Relaxed structures from a DFT study of an adatom of Cr on free-standing monolayer h-BN

They can include metastable forms and reference structures, such as a clean host or a free molecule. Learned potentials proposed many of the starting structures, and made any amorphous part.

A slab (B81CrN81, charge +2, net moment 4 μB), relaxed in HSE06:
163
Lattice="22.4557 0 0 -11.2278 19.4472 0 0 0 16" pbc="T T F"
B 7.488 0.001 6.714
B 9.981 -0.001 6.695
B 12.473 0.001 6.715
N 7.486 1.441 6.709
N 9.981 1.441 6.691
N 12.475 1.441 6.71
B 6.241 2.161 6.727
B 8.732 2.162 6.692
B 11.229 2.162 6.693
B 13.72 2.161 6.728
N 6.239 3.602 6.714
N 8.733 3.601 6.685
N 11.228 3.601 6.686
N 13.722 3.602 6.715
B 4.992 4.324 6.727
B 7.488 4.323 6.692
B 9.981 4.32 6.68
B 12.473 4.323 6.693
B 14.969 4.324 6.728
N 2.496 5.762 6.742
N 4.991 5.762 6.709
N 7.486 5.762 6.685
N 9.981 5.762 6.677
N 12.475 5.762 6.686
N 14.97 5.762 6.71
N 17.465 5.762 6.742
B -3.743 6.484 6.739
B 1.248 6.484 6.739
B 3.745 6.484 6.715
B 6.239 6.481 6.692
B 8.732 6.483 6.679
B 11.229 6.483 6.68
B 13.722 6.481 6.693
B 16.216 6.484 6.715
N -3.742 7.922 6.712
N -1.247 7.922 6.718
N 1.248 7.922 6.712
N 3.743 7.923 6.7
N 6.238 7.923 6.69
N 8.733 7.923 6.685
N 11.228 7.923 6.685
N 13.723 7.923 6.69
N 16.218 7.923 6.7
B -4.99 8.642 6.7
B -2.496 8.644 6.705
B 0.001 8.644 6.705
B 2.496 8.642 6.7
B 4.989 8.644 6.694
B 7.487 8.643 6.692
B 9.981 8.64 6.692
B 12.474 8.643 6.692
B 14.972 8.644 6.694
N -4.99 10.084 6.692
N -2.495 10.083 6.69
N 0 10.083 6.69
N 2.495 10.084 6.693
N 4.99 10.083 6.7
N 7.486 10.083 6.709
N 9.981 10.082 6.714
N 12.475 10.083 6.709
N 14.971 10.083 6.699
B -6.239 10.804 6.698
B -3.741 10.805 6.688
B -1.247 10.802 6.685
B 1.247 10.805 6.689
B 3.744 10.804 6.7
B 6.238 10.801 6.715
B 8.732 10.801 6.727
B 11.229 10.801 6.726
B 13.723 10.801 6.713
N -6.238 12.245 6.71
N -3.743 12.245 6.688
N -1.247 12.244 6.682
N 1.248 12.245 6.69
N 3.744 12.245 6.712
N 6.238 12.243 6.742
N 13.723 12.244 6.74
B -7.484 12.963 6.736
B -4.99 12.963 6.702
B -2.497 12.966 6.684
B 0.002 12.966 6.685
B 2.495 12.963 6.705
B 4.989 12.963 6.739
N -4.991 14.406 6.715
N -2.495 14.406 6.688
N 0.001 14.406 6.69
N 2.496 14.406 6.718
B -6.238 15.126 6.747
B -3.741 15.126 6.703
B -1.247 15.124 6.688
B 1.247 15.126 6.705
N -3.743 16.567 6.71
N -1.247 16.566 6.693
N 1.249 16.567 6.712
B -4.988 17.286 6.736
B -2.496 17.287 6.699
B 0.001 17.287 6.7
B 2.494 17.286 6.739
N -4.989 18.727 6.74
N -2.495 18.727 6.7
N 0 18.727 6.701
N 2.495 18.727 6.742
B 4.995 0.003 6.773
B 14.966 0.003 6.776
N 4.992 1.441 6.765
N 14.969 1.441 6.767
B 3.75 2.165 6.792
B 16.211 2.165 6.794
N 1.249 3.602 6.824
N 3.744 3.602 6.766
N 16.217 3.602 6.767
N 18.712 3.602 6.826
B -2.498 4.326 6.816
B 0.003 4.326 6.815
B 2.5 4.324 6.775
B 17.461 4.324 6.776
N -2.495 5.761 6.768
N 0 5.761 6.768
B -1.247 6.482 6.75
N 8.733 12.243 6.766
N 11.228 12.243 6.765
B 7.486 12.959 6.775
B 9.981 12.956 6.792
B 12.475 12.959 6.773
N -7.486 14.406 6.765
N 4.992 14.406 6.768
N 7.486 14.404 6.824
N 12.475 14.404 6.822
B -8.73 15.121 6.812
B 3.743 15.126 6.75
B 6.236 15.121 6.815
N -6.239 16.567 6.765
N 3.744 16.567 6.768
B -7.48 17.287 6.812
B 4.985 17.287 6.815
N -7.484 18.728 6.822
N 4.989 18.728 6.825
B 2.509 0.005 6.873
B 17.452 0.005 6.876
N 2.498 1.442 6.855
N 17.463 1.442 6.858
B -1.247 2.172 6.923
B 1.259 2.17 6.875
B 18.702 2.17 6.877
N -1.247 3.601 6.856
N 9.981 14.402 6.854
B 8.73 15.111 6.874
B 11.231 15.111 6.873
N -8.733 16.566 6.853
N 6.239 16.566 6.856
B -9.97 17.281 6.921
B 7.476 17.281 6.923
B 0.028 0.016 7.009
B 19.933 0.016 7.011
N 0.002 1.443 6.958
N 19.959 1.443 6.959
N 8.732 16.563 6.958
N 11.229 16.563 6.957
B 9.98 17.254 7.009
N -9.977 18.728 6.957
N 7.482 18.728 6.959
N 9.981 18.727 7.187
Cr 9.991 18.721 9.323

A slab (B81CrN81, charge -1, net moment 5 μB), relaxed in r2SCAN+rVV10:
163
Lattice="22.4948 0 0 -11.2474 19.4811 0 0 0 16" pbc="T T F"
N -9.997 18.76 6.317
B 0.003 -0.001 6.36
B 2.498 -0.001 6.36
B 4.995 -0.001 6.391
B 7.495 -0.001 6.417
B 9.996 -0.001 6.429
B 12.498 -0.001 6.432
B 14.999 -0.001 6.429
B 17.501 -0.001 6.417
B 20.001 -0.001 6.389
N 0.001 1.444 6.36
N 2.5 1.444 6.361
N 4.999 1.443 6.395
N 7.498 1.443 6.418
N 9.998 1.443 6.428
N 12.498 1.443 6.431
N 14.998 1.443 6.428
N 17.497 1.443 6.417
N 19.997 1.443 6.394
B -1.245 2.161 6.39
B 1.25 2.161 6.378
B 3.746 2.161 6.391
B 6.245 2.162 6.413
B 8.746 2.163 6.426
B 11.247 2.164 6.431
B 13.749 2.164 6.431
B 16.25 2.163 6.426
B 18.751 2.162 6.412
N -1.249 3.608 6.404
N 1.25 3.608 6.396
N 3.749 3.608 6.404
N 6.249 3.608 6.418
N 8.748 3.608 6.427
N 11.248 3.608 6.431
N 13.748 3.608 6.431
N 16.247 3.608 6.427
N 18.747 3.608 6.418
B -2.496 4.327 6.418
B 0.002 4.326 6.409
B 2.499 4.326 6.409
B 4.997 4.327 6.418
B 7.496 4.328 6.426
B 9.997 4.329 6.431
B 12.498 4.329 6.432
B 14.999 4.329 6.431
B 17.499 4.328 6.426
N -2.498 5.773 6.424
N 0.001 5.773 6.42
N 2.5 5.773 6.42
N 4.999 5.773 6.424
N 7.498 5.772 6.428
N 9.998 5.772 6.431
N 12.498 5.772 6.431
N 14.998 5.772 6.431
N 17.497 5.772 6.429
B -3.747 6.493 6.429
B -1.248 6.492 6.426
B 1.25 6.492 6.424
B 3.748 6.492 6.426
B 6.247 6.493 6.429
B 8.747 6.494 6.431
B 11.248 6.494 6.432
B 13.748 6.494 6.432
B 16.248 6.494 6.431
N -3.748 7.937 6.431
N -1.249 7.937 6.43
N 1.25 7.937 6.429
N 3.75 7.937 6.43
N 6.249 7.937 6.431
N 8.748 7.937 6.431
N 11.248 7.937 6.431
N 13.748 7.937 6.431
N 16.247 7.937 6.431
B -4.997 8.659 6.432
B -2.498 8.658 6.433
B 0.001 8.658 6.432
B 2.5 8.658 6.432
B 4.999 8.658 6.432
B 7.498 8.659 6.432
B 9.998 8.66 6.431
B 12.498 8.66 6.431
B 14.998 8.66 6.431
N -4.998 10.102 6.431
N -2.498 10.102 6.433
N 0.001 10.102 6.433
N 2.5 10.102 6.433
N 4.999 10.102 6.432
N 7.499 10.102 6.43
N 9.998 10.102 6.428
N 12.498 10.102 6.427
N 14.998 10.102 6.428
B -6.248 10.825 6.429
B -3.748 10.824 6.432
B -1.249 10.823 6.434
B 1.25 10.823 6.435
B 3.75 10.823 6.434
B 6.249 10.824 6.432
B 8.749 10.825 6.428
B 11.248 10.826 6.425
B 13.747 10.826 6.426
N -6.248 12.267 6.424
N -3.748 12.266 6.43
N -1.249 12.266 6.433
N 1.25 12.266 6.434
N 3.75 12.266 6.433
N 6.249 12.266 6.429
N 8.748 12.267 6.423
N 11.248 12.267 6.417
N 13.748 12.267 6.417
B -7.498 12.992 6.417
B -4.999 12.99 6.426
B -2.499 12.988 6.432
B 0 12.988 6.435
B 2.5 12.988 6.434
B 5 12.988 6.431
B 7.5 12.99 6.425
B 9.999 12.992 6.416
B 12.498 12.993 6.412
N -7.497 14.431 6.403
N -4.998 14.431 6.419
N -2.498 14.431 6.429
N 0.001 14.43 6.433
N 2.5 14.43 6.433
N 4.999 14.431 6.429
N 7.499 14.431 6.418
N 9.998 14.431 6.402
N 12.498 14.431 6.393
B -8.748 15.157 6.389
B -6.25 15.155 6.408
B -3.75 15.153 6.424
B -1.25 15.152 6.432
B 1.25 15.152 6.434
B 3.751 15.152 6.431
B 6.251 15.153 6.423
B 8.751 15.155 6.407
B 11.249 15.157 6.388
N -8.747 16.595 6.359
N -6.248 16.595 6.395
N -3.748 16.595 6.419
N -1.249 16.595 6.43
N 1.25 16.595 6.433
N 3.75 16.595 6.429
N 6.249 16.595 6.418
N 8.749 16.595 6.393
N 11.248 16.595 6.357
B -9.997 17.319 6.36
B -7.501 17.319 6.377
B -5.002 17.317 6.409
B -2.501 17.316 6.426
B 0 17.316 6.432
B 2.501 17.316 6.432
B 5.002 17.316 6.425
B 7.503 17.317 6.407
B 10.002 17.319 6.376
N -7.497 18.76 6.36
N -4.998 18.759 6.404
N -2.499 18.759 6.424
N 0.001 18.759 6.431
N 2.5 18.759 6.431
N 5 18.759 6.423
N 7.499 18.759 6.402
N 9.998 18.76 6.358
Cr -10.035 18.687 9.683

A slab (B81CrN81, charge -1, net moment 5 μB), relaxed in r2SCAN+rVV10:
163
Lattice="22.4948 0 0 -11.2474 19.4811 0 0 0 16" pbc="T T F"
N -8.746 16.595 6.331
N 11.247 16.596 6.336
N -9.997 18.763 6.319
B 0.003 -0.001 6.356
B 2.498 -0.001 6.354
B 4.995 -0.001 6.383
B 7.495 0 6.41
B 9.996 0 6.424
B 12.498 0 6.428
B 14.999 0 6.425
B 17.5 0 6.413
B 20.001 -0.001 6.388
N 0.001 1.445 6.369
N 2.5 1.445 6.368
N 4.999 1.444 6.391
N 7.499 1.444 6.412
N 9.998 1.444 6.424
N 12.498 1.444 6.428
N 14.998 1.444 6.425
N 17.497 1.444 6.415
N 19.997 1.444 6.394
B -1.246 2.163 6.393
B 1.25 2.162 6.383
B 3.747 2.162 6.391
B 6.246 2.163 6.409
B 8.746 2.164 6.421
B 11.247 2.165 6.428
B 13.748 2.165 6.428
B 16.25 2.164 6.423
B 18.75 2.164 6.411
N -1.249 3.609 6.406
N 1.25 3.609 6.4
N 3.75 3.609 6.404
N 6.249 3.609 6.415
N 8.748 3.609 6.423
N 11.248 3.609 6.428
N 13.748 3.609 6.428
N 16.247 3.609 6.424
N 18.747 3.609 6.416
B -2.496 4.328 6.417
B 0.002 4.328 6.41
B 2.499 4.328 6.41
B 4.997 4.328 6.416
B 7.497 4.329 6.423
B 9.997 4.33 6.428
B 12.498 4.33 6.429
B 14.999 4.33 6.428
B 17.499 4.329 6.424
N -2.498 5.774 6.423
N 0.001 5.774 6.419
N 2.5 5.774 6.419
N 4.999 5.774 6.422
N 7.499 5.774 6.426
N 9.998 5.774 6.428
N 12.498 5.774 6.428
N 14.998 5.774 6.428
N 17.497 5.774 6.426
B -3.747 6.495 6.427
B -1.248 6.494 6.425
B 1.25 6.494 6.423
B 3.749 6.494 6.424
B 6.248 6.494 6.426
B 8.748 6.495 6.428
B 11.248 6.496 6.429
B 13.748 6.496 6.429
B 16.248 6.495 6.428
N -3.748 7.938 6.428
N -1.249 7.938 6.428
N 1.25 7.938 6.428
N 3.75 7.938 6.428
N 6.249 7.938 6.428
N 8.748 7.938 6.427
N 11.248 7.938 6.426
N 13.748 7.938 6.426
N 16.247 7.938 6.427
B -4.998 8.661 6.428
B -2.498 8.66 6.43
B 0.001 8.659 6.43
B 2.5 8.659 6.43
B 4.999 8.66 6.43
B 7.499 8.661 6.428
B 9.998 8.662 6.426
B 12.498 8.662 6.425
B 14.997 8.662 6.426
N -4.998 10.103 6.425
N -2.498 10.103 6.429
N 0.001 10.103 6.431
N 2.5 10.103 6.431
N 4.999 10.103 6.429
N 7.499 10.103 6.426
N 9.998 10.103 6.421
N 12.498 10.103 6.419
N 14.998 10.103 6.421
B -6.248 10.827 6.421
B -3.749 10.825 6.427
B -1.249 10.825 6.431
B 1.25 10.824 6.432
B 3.75 10.824 6.431
B 6.25 10.825 6.428
B 8.749 10.827 6.422
B 11.248 10.828 6.416
B 13.747 10.828 6.416
N -6.247 12.267 6.412
N -3.748 12.267 6.423
N -1.249 12.267 6.429
N 1.25 12.267 6.431
N 3.75 12.267 6.43
N 6.249 12.267 6.424
N 8.748 12.268 6.414
N 11.248 12.268 6.404
N 13.748 12.268 6.403
B -7.499 12.993 6.402
B -5 12.991 6.415
B -2.5 12.99 6.426
B 0 12.989 6.431
B 2.5 12.989 6.431
B 5 12.99 6.427
B 7.5 12.991 6.417
B 10 12.993 6.404
B 12.498 12.994 6.396
N -7.497 14.432 6.381
N -4.998 14.432 6.406
N -2.498 14.432 6.422
N 0.001 14.432 6.429
N 2.5 14.432 6.43
N 4.999 14.432 6.424
N 7.499 14.432 6.409
N 9.998 14.432 6.385
N 12.498 14.432 6.37
B -8.748 15.158 6.366
B -6.251 15.156 6.391
B -3.751 15.154 6.414
B -1.25 15.153 6.426
B 1.25 15.153 6.43
B 3.751 15.153 6.427
B 6.252 15.154 6.417
B 8.752 15.156 6.395
B 11.25 15.158 6.369
N -6.247 16.596 6.376
N -3.748 16.596 6.409
N -1.249 16.596 6.424
N 1.25 16.596 6.429
N 3.75 16.596 6.425
N 6.249 16.596 6.412
N 8.748 16.596 6.382
B -9.997 17.319 6.358
B -7.501 17.318 6.36
B -5.002 17.317 6.396
B -2.501 17.317 6.418
B 0 17.317 6.428
B 2.501 17.317 6.428
B 5.002 17.317 6.42
B 7.503 17.318 6.4
B 10.002 17.318 6.365
N -7.497 18.761 6.352
N -4.998 18.761 6.394
N -2.499 18.761 6.417
N 0.001 18.761 6.427
N 2.5 18.761 6.427
N 5 18.761 6.419
N 7.499 18.761 6.398
N 9.998 18.761 6.358
Cr -9.898 17.712 9.681

A slab (B81CrN81, charge -1, net moment 5 μB), relaxed in r2SCAN+rVV10:
163
Lattice="22.4948 0 0 -11.2474 19.4811 0 0 0 16" pbc="T T F"
N -9.996 18.761 6.321
B 0.004 0 6.361
B 2.5 0 6.362
B 4.996 0 6.388
B 7.497 0 6.415
B 9.998 0 6.429
B 12.499 0 6.433
B 15.001 0 6.429
B 17.502 0 6.417
B 20.002 0 6.39
N 0.002 1.445 6.359
N 2.502 1.445 6.358
N 5.001 1.444 6.391
N 7.5 1.444 6.416
N 10 1.444 6.428
N 12.499 1.444 6.431
N 14.999 1.444 6.428
N 17.499 1.444 6.417
N 19.998 1.444 6.393
B -1.244 2.163 6.389
B 1.252 2.162 6.376
B 3.748 2.162 6.388
B 6.246 2.163 6.411
B 8.747 2.164 6.425
B 11.249 2.165 6.431
B 13.75 2.165 6.431
B 16.251 2.164 6.426
B 18.752 2.163 6.412
N -1.247 3.609 6.402
N 1.252 3.609 6.393
N 3.751 3.609 6.401
N 6.25 3.609 6.416
N 8.75 3.609 6.426
N 11.249 3.609 6.431
N 13.749 3.609 6.431
N 16.249 3.609 6.427
N 18.749 3.609 6.417
B -2.494 4.328 6.416
B 0.004 4.327 6.407
B 2.5 4.327 6.407
B 4.998 4.328 6.415
B 7.498 4.329 6.425
B 9.998 4.33 6.43
B 12.499 4.33 6.432
B 15 4.33 6.431
B 17.501 4.329 6.425
N -2.497 5.774 6.423
N 0.002 5.774 6.418
N 2.501 5.774 6.418
N 5.001 5.774 6.423
N 7.5 5.773 6.428
N 10 5.773 6.431
N 12.499 5.773 6.432
N 14.999 5.773 6.431
N 17.499 5.773 6.428
B -3.745 6.494 6.428
B -1.246 6.493 6.425
B 1.252 6.493 6.423
B 3.75 6.493 6.425
B 6.249 6.494 6.429
B 8.749 6.495 6.431
B 11.249 6.495 6.432
B 13.75 6.495 6.432
B 16.25 6.495 6.431
N -3.746 7.938 6.431
N -1.247 7.938 6.43
N 1.252 7.938 6.429
N 3.751 7.938 6.43
N 6.25 7.938 6.431
N 8.75 7.938 6.431
N 11.25 7.938 6.431
N 13.749 7.938 6.431
N 16.249 7.938 6.431
B -4.996 8.66 6.432
B -2.496 8.659 6.432
B 0.003 8.659 6.432
B 2.501 8.659 6.432
B 5 8.659 6.433
B 7.5 8.66 6.433
B 9.999 8.661 6.431
B 12.499 8.661 6.431
B 14.999 8.661 6.431
N -4.996 10.103 6.431
N -2.497 10.103 6.433
N 0.002 10.103 6.434
N 2.502 10.103 6.434
N 5.001 10.103 6.434
N 7.5 10.103 6.432
N 10 10.103 6.428
N 12.499 10.103 6.427
N 14.999 10.103 6.428
B -6.246 10.826 6.429
B -3.747 10.825 6.432
B -1.247 10.824 6.435
B 1.252 10.824 6.436
B 3.751 10.824 6.435
B 6.251 10.825 6.433
B 8.75 10.826 6.429
B 11.25 10.827 6.426
B 13.749 10.827 6.425
N -6.246 12.268 6.423
N -3.746 12.267 6.43
N -1.247 12.267 6.434
N 1.252 12.267 6.435
N 3.751 12.267 6.434
N 6.25 12.267 6.431
N 8.75 12.268 6.424
N 11.25 12.268 6.417
N 13.749 12.268 6.417
B -7.497 12.993 6.416
B -4.997 12.991 6.425
B -2.498 12.99 6.432
B 0.002 12.989 6.436
B 2.502 12.989 6.436
B 5.002 12.989 6.433
B 7.501 12.991 6.426
B 10.001 12.993 6.417
B 12.499 12.994 6.412
N -7.496 14.432 6.402
N -4.996 14.432 6.418
N -2.497 14.432 6.429
N 0.002 14.432 6.434
N 2.502 14.432 6.434
N 5.001 14.432 6.43
N 7.5 14.432 6.42
N 10 14.432 6.403
N 12.499 14.432 6.393
B -8.747 15.158 6.389
B -6.249 15.156 6.407
B -3.749 15.154 6.423
B -1.248 15.153 6.432
B 1.252 15.153 6.435
B 3.752 15.153 6.433
B 6.253 15.154 6.425
B 8.752 15.156 6.409
B 11.251 15.158 6.39
N -8.745 16.596 6.36
N -6.246 16.596 6.393
N -3.747 16.596 6.418
N -1.247 16.596 6.43
N 1.252 16.596 6.434
N 3.751 16.596 6.431
N 6.251 16.596 6.42
N 8.75 16.596 6.395
N 11.249 16.596 6.361
B -9.995 17.32 6.36
B -7.499 17.32 6.377
B -5 17.318 6.407
B -2.5 17.318 6.425
B 0.001 17.317 6.433
B 2.502 17.317 6.433
B 5.003 17.318 6.426
B 7.504 17.318 6.409
B 10.003 17.32 6.379
N -7.495 18.761 6.358
N -4.997 18.761 6.401
N -2.497 18.76 6.423
N 0.002 18.76 6.431
N 2.502 18.76 6.432
N 5.001 18.76 6.424
N 7.501 18.761 6.403
N 9.999 18.761 6.361
Cr -9.906 18.822 9.679

A slab (B81CrN81, charge -1, net moment 5 μB), relaxed in HSE06:
163
Lattice="22.4557 0 0 -11.2278 19.4472 0 0 0 16" pbc="T T F"
B 0.003 -0.001 5.93
B 2.493 -0.001 5.936
B 19.965 -0.001 5.941
N 0 1.442 5.936
N 2.495 1.442 5.941
N 19.961 1.442 5.944
B -1.245 2.16 5.947
B 1.248 2.159 5.947
B 11.228 10.809 5.95
N 8.733 12.247 5.946
N 11.228 12.247 5.94
N 13.723 12.247 5.942
B -7.486 12.97 5.947
B 7.487 12.968 5.949
B 9.982 12.97 5.942
B 12.476 12.971 5.939
N -7.485 14.407 5.937
N 7.485 14.407 5.944
N 9.98 14.407 5.93
N 12.476 14.407 5.924
B -8.734 15.131 5.931
B -6.24 15.129 5.949
B 8.736 15.129 5.939
B 11.23 15.131 5.927
N -8.732 16.568 5.911
N -6.237 16.568 5.944
N 6.238 16.568 5.95
N 8.733 16.568 5.932
N 11.228 16.568 5.907
B -9.98 17.288 5.925
B -7.489 17.288 5.937
B 7.489 17.288 5.945
B 9.985 17.288 5.928
N -9.98 18.729 5.909
N -7.485 18.729 5.934
N 7.486 18.728 5.944
N 9.981 18.729 5.924
B 4.986 -0.001 5.955
B 7.482 0 5.971
B 9.979 0.001 5.977
B 12.476 0.001 5.975
B 14.972 0.001 5.966
B 17.469 0 5.955
N 4.99 1.442 5.958
N 7.485 1.442 5.972
N 9.98 1.442 5.977
N 12.476 1.442 5.974
N 14.971 1.442 5.966
N 17.466 1.442 5.955
B 3.74 2.16 5.957
B 6.235 2.16 5.969
B 8.731 2.161 5.976
B 11.227 2.162 5.977
B 13.724 2.162 5.972
B 16.22 2.161 5.963
B 18.717 2.161 5.953
N -1.247 3.603 5.951
N 1.248 3.603 5.952
N 3.743 3.603 5.96
N 6.237 3.603 5.969
N 8.733 3.603 5.975
N 11.228 3.603 5.974
N 13.723 3.603 5.969
N 16.219 3.603 5.962
N 18.714 3.603 5.955
B -2.493 4.322 5.955
B 0.001 4.321 5.955
B 2.495 4.321 5.959
B 4.988 4.322 5.967
B 7.484 4.322 5.973
B 9.979 4.323 5.974
B 12.476 4.323 5.972
B 14.972 4.323 5.966
B 17.468 4.322 5.96
N -2.494 5.764 5.956
N 0 5.764 5.957
N 2.495 5.764 5.96
N 4.99 5.764 5.965
N 7.485 5.764 5.969
N 9.98 5.764 5.97
N 12.476 5.764 5.967
N 14.971 5.764 5.963
N 17.466 5.764 5.959
B -3.741 6.484 5.958
B -1.246 6.483 5.958
B 1.248 6.483 5.96
B 3.742 6.483 5.964
B 6.237 6.484 5.967
B 8.732 6.485 5.969
B 11.228 6.485 5.967
B 13.724 6.485 5.964
B 16.219 6.485 5.961
N -3.742 7.925 5.957
N -1.247 7.925 5.958
N 1.248 7.925 5.959
N 3.743 7.925 5.961
N 6.238 7.925 5.963
N 8.733 7.925 5.963
N 11.228 7.925 5.961
N 13.723 7.925 5.959
N 16.219 7.925 5.958
B -4.99 8.646 5.958
B -2.494 8.645 5.959
B 0 8.645 5.96
B 2.495 8.645 5.961
B 4.99 8.645 5.962
B 7.485 8.646 5.962
B 9.98 8.647 5.96
B 12.476 8.647 5.958
B 14.971 8.647 5.958
N -4.989 10.086 5.956
N -2.494 10.086 5.959
N 0 10.086 5.96
N 2.495 10.086 5.96
N 4.99 10.086 5.958
N 7.485 10.086 5.956
N 9.98 10.086 5.953
N 12.476 10.086 5.951
N 14.971 10.086 5.953
B -6.238 10.808 5.955
B -3.743 10.807 5.959
B -1.247 10.806 5.961
B 1.248 10.806 5.962
B 3.743 10.806 5.96
B 6.238 10.807 5.957
B 8.734 10.808 5.953
B 13.723 10.81 5.951
N -6.237 12.247 5.951
N -3.742 12.246 5.959
N -1.247 12.246 5.963
N 1.248 12.246 5.962
N 3.743 12.246 5.958
N 6.238 12.246 5.953
B -4.991 12.969 5.957
B -2.496 12.967 5.964
B 0 12.967 5.965
B 2.496 12.967 5.962
B 4.991 12.967 5.957
N -4.99 14.407 5.955
N -2.495 14.407 5.965
N 0 14.407 5.967
N 2.495 14.407 5.963
N 4.99 14.407 5.955
B -3.745 15.128 5.964
B -1.248 15.127 5.969
B 1.248 15.127 5.968
B 3.744 15.127 5.961
B 6.24 15.128 5.952
N -3.742 16.568 5.964
N -1.247 16.568 5.972
N 1.248 16.568 5.97
N 3.743 16.568 5.962
B -4.994 17.288 5.96
B -2.497 17.287 5.972
B -0.001 17.288 5.974
B 2.496 17.288 5.969
B 4.993 17.287 5.959
N -4.99 18.728 5.96
N -2.495 18.728 5.973
N 0 18.728 5.976
N 2.495 18.728 5.97
N 4.991 18.728 5.959
Cr -9.919 17.387 10.093

A slab (B81CrN81, charge -2), relaxed in r2SCAN+rVV10:
163
Lattice="22.4948 0 0 -11.2474 19.4811 0 0 0 16" pbc="T T F"
N -0.007 1.447 7.155
N 2.506 1.446 7.153
N -9.997 18.752 7.155
N 5.004 1.441 7.325
N 19.991 1.441 7.333
B -1.245 2.162 7.289
B 1.25 2.18 7.308
B 3.746 2.162 7.281
N -1.25 3.612 7.334
N 1.25 3.642 7.283
N 3.75 3.612 7.319
B 0.007 4.336 7.332
B 2.493 4.336 7.322
N -8.743 16.592 7.335
N 11.244 16.592 7.327
B -9.997 17.321 7.288
B -7.488 17.318 7.338
B 9.989 17.319 7.327
N -7.468 18.742 7.288
N 9.968 18.742 7.286
B -8.734 19.473 7.31
B -6.245 19.472 7.332
B 8.745 19.472 7.331
B 11.235 19.473 7.31
N 7.502 1.441 7.425
N 17.494 1.442 7.435
B 6.242 2.16 7.386
B 18.753 2.16 7.402
N 6.249 3.608 7.395
N 18.746 3.608 7.424
B -2.492 4.325 7.405
B 4.992 4.326 7.377
B 7.493 4.326 7.445
N -2.499 5.775 7.443
N -0.002 5.786 7.379
N 2.502 5.786 7.364
N 4.999 5.775 7.403
B -1.248 6.496 7.436
B 1.25 6.498 7.397
B 3.748 6.496 7.404
B 6.245 6.492 7.444
N 1.25 7.945 7.447
N 3.75 7.943 7.442
N -7.495 14.429 7.444
N 7.494 14.427 7.444
N 9.995 14.428 7.413
N 12.498 14.43 7.412
B -8.747 15.16 7.402
B -6.245 15.152 7.444
B 8.745 15.152 7.409
B 11.247 15.16 7.389
N -6.237 16.586 7.391
N 6.242 16.591 7.44
N 8.737 16.586 7.367
B -4.995 17.314 7.417
B 7.495 17.314 7.394
N -4.985 18.754 7.384
N 7.485 18.754 7.374
B -3.748 19.478 7.43
B 6.248 19.478 7.427
B 9.998 -0.001 7.504
B 12.498 -0.001 7.53
B 14.997 -0.001 7.502
N 9.999 1.442 7.501
N 12.497 1.442 7.531
N 14.996 1.442 7.507
B 8.745 2.162 7.469
B 11.247 2.163 7.523
B 13.748 2.163 7.529
B 16.251 2.162 7.484
N 8.748 3.607 7.474
N 11.248 3.607 7.528
N 13.747 3.607 7.538
N 16.247 3.607 7.501
B 9.995 4.327 7.509
B 12.497 4.328 7.542
B 15 4.327 7.533
B 17.502 4.326 7.48
N 7.498 5.772 7.459
N 9.998 5.772 7.514
N 12.497 5.772 7.549
N 14.997 5.772 7.546
N 17.497 5.772 7.507
B -3.745 6.491 7.494
B 8.745 6.492 7.494
B 11.247 6.493 7.537
B 16.25 6.492 7.539
N -3.748 7.938 7.523
N -1.25 7.943 7.48
N 6.249 7.938 7.464
N 8.748 7.937 7.499
N 11.248 7.937 7.536
B -4.997 8.658 7.546
B -2.498 8.659 7.518
B 0.001 8.66 7.484
B 2.499 8.66 7.463
B 4.998 8.659 7.466
B 7.497 8.658 7.486
B 9.997 8.659 7.516
B 12.497 8.659 7.544
N -2.499 10.103 7.54
N 0 10.105 7.518
N 2.5 10.105 7.497
N 4.999 10.103 7.486
N 7.498 10.101 7.488
N 9.998 10.101 7.505
N 12.497 10.102 7.529
N 14.997 10.102 7.548
B -6.248 10.825 7.545
B -3.748 10.823 7.548
B -1.249 10.823 7.538
B 1.25 10.824 7.519
B 3.749 10.823 7.501
B 6.248 10.823 7.489
B 8.748 10.824 7.491
B 11.248 10.826 7.506
B 13.747 10.826 7.528
N -6.247 12.265 7.523
N -3.747 12.265 7.543
N -1.248 12.266 7.548
N 1.25 12.267 7.537
N 3.748 12.266 7.513
N 6.247 12.265 7.486
N 8.747 12.265 7.47
N 11.247 12.266 7.475
N 13.748 12.266 7.496
B -7.498 12.992 7.491
B -4.997 12.988 7.523
B -2.498 12.987 7.544
B 0.001 12.987 7.546
B 2.5 12.987 7.53
B 4.998 12.987 7.499
B 7.497 12.988 7.469
B 9.998 12.992 7.455
B 12.498 12.994 7.463
N -4.994 14.427 7.491
N -2.496 14.429 7.531
N 0.001 14.43 7.545
N 2.499 14.43 7.532
N 4.996 14.428 7.492
B -3.747 15.151 7.501
B -1.249 15.151 7.536
B 1.25 15.151 7.541
B 3.749 15.151 7.512
B 6.247 15.151 7.46
N -3.742 16.591 7.471
N -1.246 16.593 7.524
N 1.25 16.594 7.537
N 3.746 16.593 7.506
B -2.498 17.315 7.493
B 0.001 17.316 7.532
B 2.499 17.316 7.525
B 4.998 17.315 7.473
N -2.494 18.757 7.477
N 0.002 18.758 7.526
N 2.498 18.758 7.523
N 4.994 18.757 7.467
B 13.748 6.493 7.555
N 13.747 7.937 7.557
N 16.247 7.937 7.552
B 14.998 8.659 7.556
N -4.998 10.101 7.551
Cr 1.251 0.723 8.847
